Relaxed surfaces of Bi2O3 (C2/c)

Miller indices refer to the conventional cell with roughly a = 13.5 Å, b = 5.5 Å, c = 10.2 Å, beta = 112.2°. A slab's termination, or an adsorbate's site, needn't be the most stable one. Unless it was free, the lattice is the bulk crystal's, which may come from another functional.

A (001) slab (16 Bi and 24 O atoms), relaxed in r2SCAN+rVV10:
40
Lattice="5.4478 0 0 -2.7239 6.728 0 0 0 31.7815" pbc="T T F"
Bi -0.065 1.966 7.294
O 3.543 0.873 7.359
Bi 2.508 4.857 8.369
O 0.718 0.441 8.557
O -1.173 3.154 8.641
O 1.493 2.947 8.703
Bi 2.671 1.102 9.211
O 0.639 5.53 9.307
O 3.217 4.795 10.342
Bi -0.206 4.008 10.438
Bi -2.534 6.637 11.933
O -0.505 5.774 12.011
Bi 2.925 2.776 13.111
O 2.15 5.152 13.212
O 1.296 0.964 13.529
O 4.056 0.958 13.535
O -0.556 3.496 13.848
Bi 0.203 5.864 13.969
Bi 0.201 2.018 15.129
O 2.239 2.857 15.076
O 0.484 3.871 16.705
Bi 2.522 4.71 16.653
Bi 2.521 0.864 17.813
O 3.28 3.232 17.933
O -1.332 5.77 18.247
O 1.428 5.764 18.252
O 0.574 1.576 18.57
Bi -0.201 3.952 18.67
Bi 5.258 0.091 19.849
O 3.229 0.954 19.771
Bi 2.93 2.72 21.343
O -0.493 1.933 21.44
O 2.084 1.198 22.474
Bi 0.053 5.626 22.57
O 3.897 3.574 23.14
O 1.231 3.78 23.078
O 2.006 6.287 23.224
Bi 0.216 1.871 23.412
O -0.819 5.855 24.423
Bi 2.789 4.762 24.487

A (10-1) slab (24 Bi and 36 O atoms), relaxed in r2SCAN+rVV10:
60
Lattice="5.4478 0 0 0 13.4697 0 0 0 27.0237" pbc="T T F"
Bi 3.017 1.859 7.239
Bi 5.155 8.594 7.239
O 4.857 2.948 7.264
O 3.315 9.683 7.264
Bi 2.491 5.744 8.348
Bi 0.233 12.478 8.348
O 2.251 3.313 8.516
O 0.473 10.048 8.516
O 4.041 0.782 8.691
O 1.327 0.876 8.732
O 4.131 7.517 8.691
O 1.397 7.611 8.732
Bi 0.239 2.793 9.146
O 0.524 5.149 9.102
Bi 2.485 9.528 9.146
O 2.2 11.884 9.102
O 3.271 5.613 10.304
O 4.901 12.348 10.304
Bi 5.234 6.608 10.371
Bi 2.938 13.343 10.371
Bi 2.499 3.888 11.927
Bi 0.225 10.623 11.927
O 0.543 4.929 11.976
O 2.181 11.664 11.976
Bi 5.226 1.024 13.101
Bi 2.946 7.759 13.101
O 3.209 5.327 13.255
O 4.963 12.062 13.255
O 1.365 2.889 13.512
O 4.127 2.889 13.512
O 1.358 9.624 13.512
O 4.045 9.624 13.512
O 3.209 0.451 13.768
O 4.963 7.186 13.768
Bi 5.226 4.754 13.923
Bi 2.946 11.489 13.923
O 0.543 0.849 15.047
O 2.181 7.584 15.047
Bi 2.499 1.89 15.097
Bi 0.225 8.625 15.097
O 3.271 0.165 16.72
Bi 2.938 5.905 16.653
O 4.901 6.9 16.72
Bi 5.234 12.64 16.653
O 0.524 0.63 17.921
Bi 0.239 2.986 17.877
O 2.2 7.364 17.921
Bi 2.485 9.72 17.877
O 1.327 4.903 18.292
O 4.041 4.997 18.332
O 1.397 11.637 18.292
O 4.131 11.731 18.332
O 2.251 2.465 18.508
O 0.473 9.2 18.508
Bi 2.491 0.035 18.676
Bi 0.233 6.77 18.676
O 4.857 2.83 19.76
Bi 3.017 3.919 19.784
O 3.315 9.565 19.76
Bi 5.155 10.654 19.784

A (20-3) slab (32 Bi and 48 O atoms), relaxed in r2SCAN+rVV10:
80
Lattice="5.4478 0 0 2.7239 18.8744 0 0 0 28.7655" pbc="T T F"
Bi 2.884 1.633 7.153
O 4.692 2.72 7.502
Bi 2.79 17.495 7.634
O 3.835 0.14 8.241
O 1.101 0.355 8.219
O 4.6 16.572 8.283
O 2.13 2.686 8.783
Bi 5.126 8.126 8.893
O 3.284 9.17 9.151
Bi 5.561 2.093 9.257
Bi 2.441 5.114 9.265
O 7.452 16.884 9.5
O 5.904 4.35 9.812
Bi 5.479 17.712 9.754
O 4.09 6.743 10.061
O 1.359 6.81 10.143
O 5.908 9.279 10.441
Bi 3 14.77 10.559
Bi 5.677 11.694 10.93
Bi 2.456 8.614 10.957
O 4.917 15.782 10.962
O 3.232 4.457 11.098
Bi 5.187 5.421 11.437
O 2.218 10.935 11.458
O 4.1 13.378 11.81
O 6.792 13.385 11.79
O 2.282 15.779 12.248
Bi 2.492 2.376 12.255
O 0.53 3.372 12.543
Bi 5.726 15.063 12.747
Bi 7.961 18.175 12.696
O 4.904 11.024 12.77
Bi 2.957 12.006 13.082
O 5.953 17.448 13.21
O 4.128 1.018 13.537
O 1.375 1.026 13.559
O 3.213 3.461 13.883
Bi 5.666 8.945 13.924
O 2.167 9.931 14.219
Bi 5.221 2.726 14.39
Bi 2.951 5.873 14.375
O 3.281 17.542 14.547
Bi 5.229 18.528 14.841
O 4.959 5.137 14.883
O 1.349 7.573 15.207
O 4.043 7.58 15.228
O 4.942 10.025 15.555
Bi 2.491 15.467 15.683
Bi 5.17 12.41 16.018
O 5.992 16.449 15.995
Bi 2.934 9.299 16.069
O 2.194 5.227 16.223
Bi 5.679 6.222 16.51
O 3.166 11.694 16.518
O 4.104 14.088 16.976
O 6.795 14.095 16.955
Bi 2.985 3.178 17.328
O 3.23 16.538 17.308
O 4.939 4.142 17.667
O 5.978 11.691 17.803
Bi 5.219 15.779 17.835
Bi 2.992 18.859 17.808
Bi 2.448 12.703 18.207
O 4.988 18.194 18.324
O 1.365 1.789 18.622
O 4.082 1.855 18.705
O 2.268 4.249 18.953
Bi 5.416 9.762 19.011
O 3.444 10.589 19.265
Bi 5.731 3.485 19.501
Bi 2.61 6.505 19.508
O 7.611 18.303 19.614
Bi 3.046 0.473 19.872
O 6.042 5.913 19.983
O 1.623 8.244 20.547
O 4.337 8.459 20.524
O 6.296 10.901 20.483
Bi 2.658 9.978 21.131
O 3.48 5.879 21.263
Bi 5.288 6.965 21.613
